Relaxed structures from a DFT study of a Si dangling bond (backed by two Ge and one Si) near the interface of HfO2/SiO2 on Si0.75Ge0.25(001) strained to Si

They can include metastable forms and reference structures, such as a clean host or a free molecule. Learned potentials proposed many of the starting structures, and made any amorphous part.

A periodic cell (Ge22H3Hf33O130Si100, net moment 1 μB), relaxed in HSE06:
288
Lattice="10.8885 0 0 0 10.8885 0 1.0626 -0.3853 38.1647" pbc="T T T"
O 2.856 2.75 0.106
Si 4.053 3.852 0.238
O 8.314 8.137 0.151
Si 9.483 9.264 0.212
Si 1.62 1.723 0.348
Si 2.008 7.063 0.299
Si 4.075 9.389 0.291
Si 7.195 6.997 0.417
Si 7.482 1.773 0.509
Si 9.106 3.531 0.467
Si 0.253 8.136 1.505
Ge 2.84 0.046 1.569
Si 8.52 0.038 1.642
Si 5.673 2.767 1.623
Si 3.076 5.506 1.639
Ge 0.064 2.763 1.732
Ge 8.318 5.383 1.704
Ge 5.585 8.186 1.652
Si 4.3 1.371 2.954
Ge 1.553 4.212 2.984
Si 9.816 6.781 2.952
Si 1.522 9.514 2.981
Ge 7.024 9.614 2.981
Si 6.929 4.085 3.121
Si 4.335 6.799 3.119
Si 9.77 1.298 3.161
Ge 8.406 8.148 4.342
Si 5.619 0.042 4.382
Ge 2.924 2.735 4.351
Si 8.354 2.713 4.415
Si 0.202 5.503 4.429
Si 2.914 8.194 4.374
Si 0.26 -0.044 4.463
Si 5.66 5.467 4.507
Si 6.984 1.372 5.747
Si 1.566 6.849 5.75
Si 1.587 1.365 5.8
Si 4.26 4.103 5.773
Si 9.736 4.093 5.773
Si 7.044 6.825 5.821
Si 4.288 9.546 5.767
Si 9.743 9.517 5.763
Ge 8.359 0.001 7.126
Ge 5.612 2.717 7.135
Si 2.968 0.042 7.158
Si 0.209 2.73 7.152
Ge 2.909 5.478 7.152
Si 8.413 5.469 7.164
Ge 11.069 8.146 7.162
Si 5.66 8.191 7.158
Si 9.738 1.368 8.517
Si 1.544 4.102 8.538
Ge 6.998 4.119 8.532
Si 4.318 6.818 8.536
Ge 1.57 9.567 8.533
Si 4.293 1.369 8.578
Si 9.724 6.796 8.591
Si 7.01 9.534 8.552
Si 5.691 0.025 9.921
Si 11.035 0 9.899
Ge 8.357 2.696 9.939
Si 2.948 2.792 9.889
Si 11.097 5.444 9.937
Si 5.63 5.467 9.933
Ge 2.963 8.173 9.945
Si 8.36 8.182 9.931
Si 1.551 1.394 11.117
Si 4.307 4.112 11.344
Si 9.702 4.112 11.271
Si 1.561 6.803 11.316
Si 6.982 6.829 11.272
Si 9.695 9.541 11.339
Si 4.375 9.56 11.277
Si 6.998 1.339 11.386
Ge 2.957 0.106 12.493
Ge 11.053 2.654 12.532
Si 5.656 2.728 12.747
Si 2.979 5.534 12.69
Ge 8.331 5.474 12.676
Ge 5.682 8.186 12.737
Si 11.093 8.176 12.665
Si 8.335 -0.03 12.784
Ge 1.562 4.071 13.867
Si 1.644 9.59 13.857
Si 4.284 1.329 14.063
Si 9.763 1.313 14.052
Si 6.98 4.1 14.14
Si 9.738 6.848 14.063
Si 4.237 6.908 14.177
Ge 7.034 9.517 14.336
Si 2.635 2.498 15.217
Si 10.907 5.205 15.21
Si 0.544 0.17 15.278
Si 8.7 2.963 15.302
Si 3.256 8.768 15.334
Si 5.842 5.753 15.437
Si 5.052 10.412 15.378
Si 8.251 7.827 15.618
O 1.563 1.37 15.711
O 9.803 4.096 15.766
O 7.063 6.745 15.87
H 0.775 5.807 16.326
O 8.162 2.198 16.643
O 3.049 3.292 16.569
O 11.192 10.244 16.686
H 5.289 -0.05 16.787
O 2.477 8.655 16.806
O 5.131 5.392 16.859
O 8.898 8.064 17.114
Si 1.277 9.366 17.66
Si 7.859 2.71 18.146
Si 2.583 3.378 18.112
O 6.467 3.531 18.055
O 1.065 3.982 18.23
O 10.043 5.913 18.164
Si 5.313 4.639 18.267
Si 9.792 7.501 18.354
O 11.221 8.254 18.358
O 9.22 3.474 18.625
O 2.661 1.906 18.743
O 3.822 4.213 18.772
Si 10.498 4.487 18.802
O 1.958 10.267 18.818
O 7.473 1.49 19.108
O 5.94 5.56 19.444
Si 2.05 0.752 19.673
O 9.022 7.748 19.787
O 11.434 1.251 20.044
O 6.654 10.074 20.13
Si 7.521 0.544 20.403
O 10.705 4.71 20.376
O 9.111 0.247 20.617
O 2.911 0.574 21.021
Si 6.369 5.182 20.961
Si 10.378 1.021 21.217
O 7.808 4.528 21.248
Si 9.189 7.981 21.385
Hf 5.986 8.792 21.451
O 5.261 4.161 21.595
O 6.361 6.653 21.661
O 7.05 1.212 21.787
O 3.233 5.76 21.833
O 10.345 8.94 21.783
Hf 9.699 4.456 21.987
O 4.144 8.227 22.045
O 10.022 2.405 22.059
O 9.304 6.567 22.228
O 7.839 8.55 22.195
O 2.838 3.148 22.331
O 1.548 7.707 22.313
Si 3.872 4.37 22.356
O 11.037 0.275 22.497
Si 3.006 7.189 22.535
O 5.408 10.252 22.735
Hf 3.12 1.036 22.931
O 11.263 4.801 23.312
Hf 0.69 9.234 23.294
O 2.587 9.959 23.444
Hf 7.563 6.629 23.484
Hf 6.566 0.847 23.679
O 4.875 1.93 23.731
O 1.573 1.82 23.883
O 3.827 4.599 24.011
O 6.457 5.005 23.99
Hf 10.425 1.542 24.112
O 8.841 4.861 24.107
O 8.394 1.98 24.162
O 3.338 7.21 24.207
O 5.869 7.602 24.21
Hf 1.831 3.829 24.339
Hf 4.435 9.191 24.287
O 11.449 7.825 24.823
Hf 10.411 6.029 24.89
O 8.712 7.433 24.945
O 10.63 10.61 24.897
O 6.209 10.153 25.052
O 3.7 0.327 25.231
Hf 7.485 3.603 25.179
Hf 5.029 5.914 25.155
O 10.992 3.061 25.423
O 1.362 5.481 25.617
O 6.56 1.675 25.683
Hf 4.523 2.183 25.866
O 2.7 3.003 26.054
O 5.57 4.003 26.096
Hf 2.144 7.312 26.173
O 3.697 8.77 26.186
O 6.685 6.264 26.497
O 3.74 6.021 26.671
O 8.599 9.76 26.681
O 9.775 5.991 26.768
Hf 6.816 -0.25 26.912
Hf 8.289 7.574 26.945
O 1.447 0.768 27.024
O 1.271 9.116 27.035
Hf 10.518 10.422 26.951
O 7.972 3.748 27.074
Hf 3.01 10.465 27.074
O 9.918 1.45 27.205
Hf 0.925 2.705 27.324
O 4.68 0.896 27.509
O 6.493 8.822 27.726
Hf 6.499 4.913 28.064
O 1.928 6.893 28.227
O 9.965 7.926 28.181
O 7.246 1.134 28.34
O 10.372 3.908 28.37
Hf 8.86 2.489 28.542
O 2.23 3.776 28.483
O 4.897 3.68 28.638
Hf 3.368 5.46 28.655
O 8.017 6.164 28.713
Hf 9.949 5.853 28.906
O 5.204 6.396 29.011
O 2.766 9.707 29.036
O 10.612 10.318 29.03
Hf 0.823 8.502 29.138
Hf 5.581 1.871 29.365
O 0.905 1.865 29.524
O 7.288 3.459 29.572
Hf 5.753 8.335 29.556
O 5.388 10.486 29.814
O 3.714 1.505 30.057
O 11.052 6.929 30.274
O 9.25 1.853 30.427
Hf 2.34 2.966 30.37
O 2.871 5.101 30.536
O 7.364 8.213 30.538
Hf 10.88 0.476 30.743
Hf 3.591 10.364 30.689
O 9.539 4.616 30.96
O 0.9 9.35 31.043
O 4.407 8.487 31.069
O 5.85 2.472 31.409
Hf 7.918 3.233 31.558
O 1.935 0.839 31.759
O 1.064 3.672 31.851
Si 7.708 8.407 32.102
O 3.516 3.388 32.214
Si 10.584 4.475 32.173
O 7.057 4.912 32.242
Hf 11.157 7.855 32.304
O 9.878 0.087 32.441
O 2.398 7.209 32.422
O 9.169 7.847 32.354
O 7.463 9.952 32.481
Hf 2.52 5.183 32.621
Si 4.824 2.588 32.675
O 7.827 1.709 32.804
O 11.245 5.808 32.785
O 6.51 7.585 32.924
O 3.195 9.837 32.874
O 4.234 1.114 33.042
Si 8.411 0.243 33.091
O 4.731 5.952 33.11
Hf 4.05 7.953 33.132
Si 2.725 0.474 33.154
O 9.803 3.585 33.31
Si 6.379 5.935 33.254
O 5.421 3.295 34.016
O 11.185 8.699 34.099
O 1.891 0.809 34.456
O 2.441 5.186 34.582
O 8.259 0.051 34.712
O 7.199 5.822 34.659
Si 9.985 3.419 34.967
O 3.415 7.598 34.984
O 11.501 2.877 35.357
O 9.266 7.438 35.408
O 3.483 2.517 35.509
O 8.791 2.472 35.459
Si 5.107 2.771 35.544
O 9.617 4.881 35.533
Si 10.758 8.115 35.53
Si 1.956 1.935 35.629
Si 8.476 6.046 35.647
Si 2.443 6.434 35.604
Si 7.798 1.213 35.732
O 6.189 1.543 35.667
O 11.826 6.961 35.887
O 5.446 3.759 36.797
O 10.814 9.185 36.781
O 1.907 1.182 37.059
O 2.851 5.863 37.073
O 7.819 6.021 37.128
O 8.091 0.735 37.236
H 5.791 9.58 37.253
O 4.021 7.914 37.982

A periodic cell (Ge22H3Hf33O130Si100, charge -1), relaxed in HSE06:
288
Lattice="10.8885 0 0 0 10.8885 0 1.0626 -0.3853 38.1647" pbc="T T T"
O 2.841 2.752 0.1
Si 9.187 3.636 0.146
O 8.304 8.141 0.156
Si 9.463 9.277 0.236
Si 4.045 3.845 0.256
Si 1.992 7.069 0.322
Si 4.062 9.393 0.31
Si 1.579 1.752 0.363
Si 7.219 6.966 0.441
Si 7.572 1.891 0.498
Si 0.231 8.135 1.524
Ge 2.818 0.062 1.571
Si 8.499 0.076 1.633
Si 5.69 2.769 1.619
Ge 5.584 8.174 1.648
Ge 10.846 2.805 1.671
Ge 8.343 5.297 1.662
Si 3.054 5.498 1.652
Si 4.295 1.384 2.944
Si 9.776 6.755 2.936
Ge 1.504 4.185 2.957
Si 1.507 9.521 2.986
Ge 7.013 9.627 2.966
Si 9.772 1.312 3.149
Si 6.917 4.109 3.117
Si 4.321 6.801 3.121
Ge 2.901 2.738 4.336
Ge 8.388 8.146 4.326
Si 5.604 0.045 4.374
Si 8.337 2.717 4.399
Si 0.185 5.5 4.417
Si 2.899 8.197 4.374
Si 0.239 -0.037 4.463
Si 5.642 5.468 4.511
Si 6.971 1.376 5.737
Si 1.547 6.845 5.742
Si 1.573 1.367 5.796
Si 4.235 4.104 5.766
Si 9.719 4.093 5.764
Si 7.027 6.831 5.816
Si 9.725 9.514 5.754
Si 4.275 9.55 5.764
Ge 8.343 0.001 7.119
Ge 5.593 2.717 7.125
Si 11.081 2.733 7.147
Ge 2.888 5.479 7.149
Si 2.953 0.045 7.156
Si 8.397 5.471 7.157
Ge 11.051 8.144 7.154
Si 5.645 8.195 7.158
Si 9.722 1.368 8.511
Si 1.525 4.103 8.537
Ge 6.981 4.12 8.523
Si 4.301 6.819 8.531
Ge 1.554 9.566 8.526
Si 4.28 1.371 8.576
Si 9.709 6.796 8.588
Si 6.995 9.538 8.551
Si 5.677 0.028 9.923
Si 11.021 0.001 9.895
Ge 8.341 2.698 9.934
Si 2.932 2.794 9.887
Si 11.08 5.446 9.939
Si 5.615 5.468 9.929
Ge 2.947 8.175 9.942
Si 8.346 8.184 9.929
Si 1.536 1.394 11.115
Si 4.293 4.114 11.343
Si 9.686 4.112 11.271
Si 1.547 6.805 11.316
Si 6.968 6.829 11.269
Si 9.681 9.543 11.338
Si 4.359 9.561 11.276
Si 6.986 1.342 11.387
Ge 2.942 0.107 12.494
Ge 11.04 2.655 12.533
Si 5.642 2.731 12.747
Si 2.966 5.536 12.692
Ge 8.316 5.476 12.676
Ge 5.668 8.187 12.737
Si 11.079 8.179 12.667
Si 8.323 -0.027 12.784
Ge 1.55 4.072 13.871
Si 1.63 9.592 13.862
Si 4.271 1.331 14.063
Si 9.751 1.314 14.056
Si 6.967 4.102 14.143
Si 9.724 6.848 14.063
Si 4.226 6.908 14.181
Ge 7.023 9.517 14.336
Si 2.624 2.499 15.22
Si 10.894 5.205 15.211
Si 0.533 0.174 15.283
Si 8.689 2.965 15.305
Si 3.247 8.77 15.335
Si 5.833 5.755 15.441
Si 5.04 10.414 15.377
Si 8.24 7.829 15.62
O 1.553 1.373 15.723
O 9.791 4.099 15.776
O 7.053 6.747 15.884
H 0.758 5.809 16.33
O 3.044 3.289 16.577
O 8.153 2.203 16.653
O 11.184 10.251 16.697
H 5.274 -0.048 16.788
O 2.471 8.661 16.815
O 5.127 5.391 16.869
O 8.89 8.063 17.121
Si 1.272 9.371 17.665
Si 2.58 3.379 18.118
O 6.463 3.532 18.078
Si 7.856 2.712 18.155
O 1.062 3.984 18.241
O 10.038 5.917 18.181
Si 5.309 4.643 18.276
Si 9.786 7.505 18.358
O 11.215 8.259 18.366
O 9.218 3.475 18.637
O 2.657 1.909 18.758
O 3.818 4.214 18.782
Si 10.496 4.49 18.811
O 1.952 10.269 18.83
O 7.476 1.49 19.119
O 5.935 5.565 19.456
Si 2.047 0.753 19.685
O 9.019 7.757 19.796
O 11.431 1.253 20.06
O 6.652 10.078 20.145
Si 7.52 0.548 20.416
O 10.705 4.709 20.387
O 9.109 0.249 20.634
O 2.909 0.576 21.035
Si 6.371 5.186 20.971
Si 10.377 1.024 21.233
O 7.81 4.53 21.255
Si 9.19 7.985 21.393
Hf 5.987 8.796 21.468
O 5.263 4.167 21.607
O 6.367 6.658 21.671
O 7.049 1.216 21.8
O 3.234 5.764 21.843
O 10.349 8.94 21.794
Hf 9.701 4.459 22
O 4.143 8.229 22.044
O 10.023 2.409 22.073
O 9.303 6.57 22.234
O 7.843 8.556 22.208
O 2.843 3.15 22.344
O 1.549 7.709 22.327
Si 3.874 4.375 22.368
O 11.033 0.276 22.513
Si 3.009 7.194 22.546
O 5.407 10.257 22.749
Hf 3.125 1.037 22.945
O 11.266 4.802 23.324
Hf 0.69 9.236 23.309
Hf 7.569 6.635 23.498
O 2.587 9.96 23.455
Hf 6.569 0.85 23.695
O 4.88 1.935 23.744
O 1.576 1.82 23.892
O 3.829 4.607 24.021
O 6.461 5.011 23.996
Hf 10.428 1.543 24.131
O 8.844 4.865 24.118
O 8.397 1.982 24.173
O 3.343 7.217 24.216
O 5.872 7.61 24.217
Hf 4.436 9.199 24.304
Hf 1.834 3.83 24.353
O 11.453 7.827 24.837
Hf 10.414 6.031 24.908
O 10.633 10.611 24.911
O 8.719 7.437 24.956
O 6.214 10.158 25.066
O 3.705 0.327 25.239
Hf 7.487 3.608 25.191
Hf 5.035 5.918 25.165
O 10.998 3.062 25.435
O 1.368 5.484 25.628
O 6.566 1.678 25.695
Hf 4.528 2.183 25.883
O 2.707 3.004 26.064
O 5.574 4.005 26.098
Hf 2.149 7.314 26.189
O 3.702 8.773 26.201
O 6.692 6.264 26.501
O 3.746 6.024 26.679
O 8.601 9.765 26.697
O 9.781 5.995 26.782
Hf 6.816 -0.245 26.932
O 1.453 0.769 27.027
Hf 8.296 7.578 26.961
O 1.275 9.117 27.048
Hf 10.52 10.425 26.971
O 7.978 3.752 27.082
Hf 3.012 10.466 27.093
O 9.923 1.453 27.218
Hf 0.932 2.705 27.345
O 4.69 0.888 27.516
O 6.496 8.822 27.733
Hf 6.509 4.915 28.077
O 1.944 6.902 28.241
O 9.968 7.931 28.196
O 7.256 1.142 28.352
O 10.38 3.913 28.375
O 2.24 3.78 28.492
Hf 8.869 2.495 28.563
O 4.91 3.678 28.637
Hf 3.376 5.463 28.672
O 8.018 6.176 28.72
Hf 9.95 5.852 28.934
O 5.215 6.394 29.017
O 10.617 10.324 29.043
O 2.765 9.721 29.052
Hf 0.825 8.505 29.158
Hf 5.596 1.883 29.388
O 0.915 1.865 29.523
O 7.302 3.469 29.586
Hf 5.763 8.334 29.569
O 5.407 10.49 29.823
O 3.725 1.511 30.059
O 11.065 6.926 30.279
O 9.268 1.864 30.439
Hf 2.346 2.967 30.383
O 2.889 5.096 30.546
O 7.376 8.217 30.544
Hf 3.613 10.372 30.702
Hf 10.888 0.478 30.765
O 9.546 4.641 30.937
O 4.407 8.483 31.06
O 0.884 9.349 31.059
O 5.848 2.5 31.413
Hf 7.933 3.24 31.593
O 1.941 0.841 31.762
O 1.058 3.678 31.841
Si 7.711 8.397 32.114
O 3.505 3.38 32.231
Si 10.576 4.48 32.167
O 7.062 4.919 32.255
Hf 11.157 7.857 32.334
O 9.873 0.09 32.449
O 2.395 7.207 32.427
O 9.168 7.826 32.359
O 7.47 9.938 32.499
Hf 2.513 5.18 32.643
Si 4.825 2.593 32.688
O 7.802 1.685 32.782
O 11.244 5.805 32.788
O 6.497 7.582 32.916
O 3.203 9.834 32.858
O 4.247 1.104 33.018
Si 8.407 0.238 33.112
O 4.723 5.948 33.111
Hf 4.049 7.947 33.143
Si 2.736 0.468 33.159
O 9.765 3.58 33.268
Si 6.371 5.935 33.268
O 5.423 3.296 34.024
O 11.17 8.716 34.108
O 1.914 0.772 34.467
O 2.443 5.203 34.591
O 8.252 0.059 34.727
O 7.172 5.85 34.676
Si 9.974 3.424 34.965
O 3.411 7.607 34.984
O 11.509 2.861 35.23
O 8.738 2.5 35.385
O 9.614 4.922 35.43
O 9.248 7.466 35.409
O 3.474 2.522 35.483
Si 10.742 8.134 35.549
Si 1.946 1.935 35.617
Si 5.098 2.769 35.558
Si 8.472 6.063 35.647
Si 2.434 6.447 35.621
Si 7.789 1.23 35.749
O 6.171 1.534 35.666
O 11.816 6.976 35.873
O 5.434 3.758 36.805
O 10.807 9.194 36.797
O 1.898 1.198 37.048
O 2.839 5.88 37.082
O 7.844 6.008 37.132
O 8.107 0.796 37.25
H 5.772 9.581 37.265
O 4.004 7.919 37.997

A periodic cell (Ge22H3Hf33O130Si100, charge +1), relaxed in HSE06:
288
Lattice="10.8885 0 0 0 10.8885 0 1.0626 -0.3853 38.1647" pbc="T T T"
O 2.811 2.778 0.144
Si 4.026 3.864 0.232
O 8.301 8.159 0.156
Si 9.486 9.27 0.193
Si 2.006 7.071 0.281
Si 4.05 9.422 0.279
Si 1.599 1.723 0.35
Si 7.133 7.068 0.382
Si 7.385 1.683 0.532
Si 8.973 3.491 0.801
Si 0.258 8.147 1.493
Ge 2.82 0.058 1.583
Si 5.621 2.741 1.619
Si 3.079 5.524 1.632
Si 8.527 0.018 1.661
Ge 8.308 5.515 1.699
Ge 5.558 8.233 1.658
Ge 0.076 2.766 1.798
Si 4.287 1.354 2.979
Ge 1.585 4.231 3.006
Si 9.852 6.813 2.978
Si 1.539 9.493 2.985
Ge 7.03 9.606 3.002
Si 6.982 4.01 3.08
Si 4.359 6.791 3.109
Si 9.777 1.257 3.196
Si 5.626 0.034 4.399
Ge 2.936 2.733 4.371
Si 8.382 2.679 4.446
Si 0.215 5.501 4.444
Si 2.939 8.177 4.379
Ge 8.421 8.155 4.365
Si 5.718 5.458 4.473
Si 0.293 10.82 4.48
Si 1.602 1.36 5.814
Si 6.988 1.358 5.769
Si 4.307 4.098 5.757
Si 9.753 4.087 5.785
Si 1.585 6.848 5.76
Si 7.07 6.811 5.824
Si 4.3 9.534 5.778
Si 9.762 9.515 5.785
Ge 8.376 -0.004 7.144
Ge 2.945 5.476 7.144
Si 2.982 0.033 7.168
Si 0.225 2.722 7.164
Ge 5.627 2.713 7.15
Si 8.43 5.459 7.177
Ge 11.087 8.141 7.177
Si 5.674 8.177 7.161
Si 9.755 1.364 8.532
Si 1.575 4.094 8.533
Ge 7.015 4.113 8.545
Si 4.338 6.811 8.545
Ge 1.587 9.562 8.546
Si 4.308 1.361 8.586
Si 9.743 6.787 8.601
Si 7.028 9.518 8.556
Si 5.708 0.015 9.923
Si 11.051 -0.007 9.911
Si 2.965 2.783 9.897
Si 11.123 5.435 9.936
Si 5.647 5.46 9.944
Si 8.378 8.171 9.939
Ge 8.373 2.689 9.951
Ge 2.98 8.167 9.954
Si 1.567 1.388 11.125
Si 9.723 4.107 11.274
Si 1.577 6.795 11.32
Si 6.999 6.822 11.281
Si 9.709 9.533 11.347
Si 4.393 9.554 11.282
Si 7.013 1.328 11.392
Si 4.323 4.104 11.352
Ge 2.975 0.1 12.499
Ge 11.067 2.647 12.538
Si 2.994 5.527 12.695
Ge 8.35 5.467 12.682
Ge 5.698 8.181 12.743
Si 11.108 8.166 12.67
Si 8.348 -0.039 12.79
Si 5.671 2.719 12.753
Ge 1.575 4.066 13.87
Si 1.659 9.583 13.857
Si 4.299 1.322 14.07
Si 9.775 1.305 14.055
Si 6.994 4.093 14.145
Si 9.753 6.842 14.069
Si 4.249 6.904 14.179
Ge 7.046 9.511 14.343
Si 2.646 2.493 15.22
Si 10.923 5.198 15.218
Si 0.555 0.161 15.279
Si 8.713 2.954 15.308
Si 3.267 8.762 15.34
Si 5.851 5.746 15.44
Si 5.064 10.406 15.386
Si 8.264 7.821 15.623
O 1.575 1.361 15.702
O 9.819 4.088 15.761
O 7.077 6.736 15.861
H 0.796 5.8 16.329
O 8.174 2.186 16.642
O 3.051 3.292 16.567
O 11.2 10.231 16.679
H 5.307 -0.055 16.792
O 2.484 8.647 16.805
O 5.129 5.395 16.854
O 8.907 8.063 17.112
Si 1.284 9.357 17.663
O 6.475 3.536 18.025
Si 7.861 2.708 18.143
Si 2.586 3.376 18.113
O 1.068 3.98 18.227
O 10.046 5.907 18.151
Si 5.317 4.637 18.262
Si 9.798 7.493 18.355
O 11.228 8.245 18.355
O 9.223 3.47 18.619
O 2.663 1.9 18.733
O 3.828 4.208 18.767
Si 10.5 4.485 18.8
O 1.963 10.264 18.813
O 7.46 1.496 19.105
O 5.945 5.554 19.437
Si 2.051 0.751 19.669
O 9.023 7.739 19.782
O 11.434 1.25 20.034
O 6.651 10.073 20.119
Si 7.517 0.543 20.396
O 10.703 4.714 20.371
O 9.109 0.25 20.599
O 2.91 0.574 21.016
Si 6.363 5.18 20.958
Si 10.375 1.021 21.205
O 7.803 4.529 21.246
Si 9.185 7.979 21.381
Hf 5.98 8.793 21.442
O 5.255 4.159 21.588
O 6.351 6.653 21.655
O 7.05 1.209 21.782
O 3.228 5.76 21.828
O 10.339 8.944 21.772
O 10.017 2.405 22.047
Hf 9.693 4.455 21.981
O 4.139 8.227 22.046
O 9.302 6.568 22.228
O 7.832 8.547 22.185
O 2.829 3.149 22.325
O 1.542 7.707 22.305
Si 3.865 4.369 22.351
O 11.033 0.277 22.486
Si 2.999 7.188 22.529
O 5.405 10.251 22.726
Hf 3.111 1.038 22.926
O 11.255 4.803 23.305
Hf 0.684 9.236 23.283
O 2.58 9.96 23.437
Hf 7.553 6.627 23.475
Hf 6.559 0.848 23.67
O 4.868 1.932 23.722
O 1.564 1.823 23.878
O 3.821 4.596 24.007
O 6.448 5.005 23.989
Hf 10.417 1.544 24.099
O 8.832 4.861 24.099
O 8.386 1.983 24.156
O 3.328 7.207 24.202
O 5.861 7.601 24.205
Hf 1.822 3.832 24.332
Hf 4.428 9.189 24.274
O 11.44 7.829 24.814
Hf 10.403 6.034 24.876
O 8.701 7.435 24.936
O 10.622 10.614 24.887
O 6.196 10.154 25.044
Hf 5.019 5.916 25.149
O 3.688 0.335 25.224
Hf 7.478 3.605 25.172
O 10.981 3.063 25.416
O 1.35 5.484 25.61
O 6.55 1.677 25.677
Hf 4.513 2.19 25.854
O 2.689 3.008 26.051
O 5.562 4.007 26.098
Hf 2.134 7.316 26.161
O 3.687 8.774 26.175
O 6.671 6.272 26.496
O 3.73 6.025 26.668
O 8.588 9.762 26.669
O 9.763 5.992 26.756
Hf 6.808 -0.246 26.9
Hf 8.276 7.58 26.931
Hf 10.508 10.424 26.936
O 1.435 0.773 27.024
O 1.262 9.12 27.025
O 7.96 3.751 27.071
Hf 3.002 10.471 27.058
O 9.907 1.451 27.199
Hf 0.913 2.709 27.311
O 4.663 0.908 27.504
O 6.484 8.829 27.724
Hf 6.485 4.918 28.058
O 1.906 6.889 28.218
O 9.957 7.93 28.163
O 7.229 1.135 28.335
O 10.356 3.91 28.372
Hf 8.843 2.489 28.527
O 2.213 3.78 28.48
O 4.879 3.689 28.644
Hf 3.355 5.463 28.645
O 8.011 6.161 28.711
Hf 9.944 5.862 28.877
O 5.188 6.406 29.01
O 2.759 9.7 29.022
O 10.601 10.318 29.022
Hf 0.816 8.507 29.122
Hf 5.56 1.868 29.352
O 0.889 1.871 29.529
Hf 5.739 8.345 29.549
O 7.269 3.457 29.566
O 5.362 10.489 29.809
O 3.695 1.506 30.061
O 11.03 6.94 30.269
O 9.226 1.843 30.418
Hf 2.327 2.973 30.364
O 2.848 5.111 30.532
O 7.35 8.229 30.537
Hf 10.864 0.48 30.726
Hf 3.562 10.364 30.68
O 9.525 4.588 31.004
O 0.91 9.354 31.031
O 4.397 8.498 31.078
O 5.845 2.446 31.413
Hf 7.9 3.232 31.535
O 1.921 0.844 31.762
O 1.067 3.671 31.87
Si 7.699 8.425 32.097
O 3.524 3.402 32.203
Si 10.585 4.469 32.201
O 7.036 4.908 32.233
Hf 11.148 7.857 32.278
O 9.877 0.086 32.437
O 2.391 7.216 32.422
O 9.161 7.869 32.355
O 7.451 9.97 32.483
Hf 2.519 5.191 32.608
Si 4.816 2.586 32.671
O 7.846 1.735 32.829
O 11.241 5.816 32.786
O 6.509 7.593 32.925
O 3.177 9.846 32.891
Si 8.414 0.255 33.082
O 4.211 1.129 33.072
O 4.725 5.962 33.114
Hf 4.041 7.965 33.123
Si 2.704 0.483 33.156
Si 6.373 5.943 33.24
O 9.842 3.594 33.377
O 5.412 3.289 34.021
O 11.191 8.691 34.091
O 1.862 0.839 34.456
O 2.433 5.178 34.581
O 7.21 5.814 34.643
O 8.273 0.058 34.709
Si 9.996 3.432 35.011
O 3.411 7.6 34.989
O 9.269 7.436 35.415
O 8.821 2.469 35.536
Si 5.109 2.764 35.54
O 11.501 2.898 35.465
Si 10.765 8.11 35.515
Si 1.953 1.937 35.646
O 3.487 2.498 35.55
O 9.603 4.876 35.617
Si 8.467 6.052 35.642
Si 2.442 6.431 35.591
Si 7.811 1.211 35.727
O 6.205 1.552 35.69
O 11.828 6.96 35.904
O 5.437 3.753 36.804
O 10.815 9.188 36.772
O 1.893 1.165 37.076
O 2.856 5.86 37.068
O 7.772 6.06 37.117
O 8.103 0.692 37.231
H 5.776 9.614 37.248
O 4.016 7.928 37.978
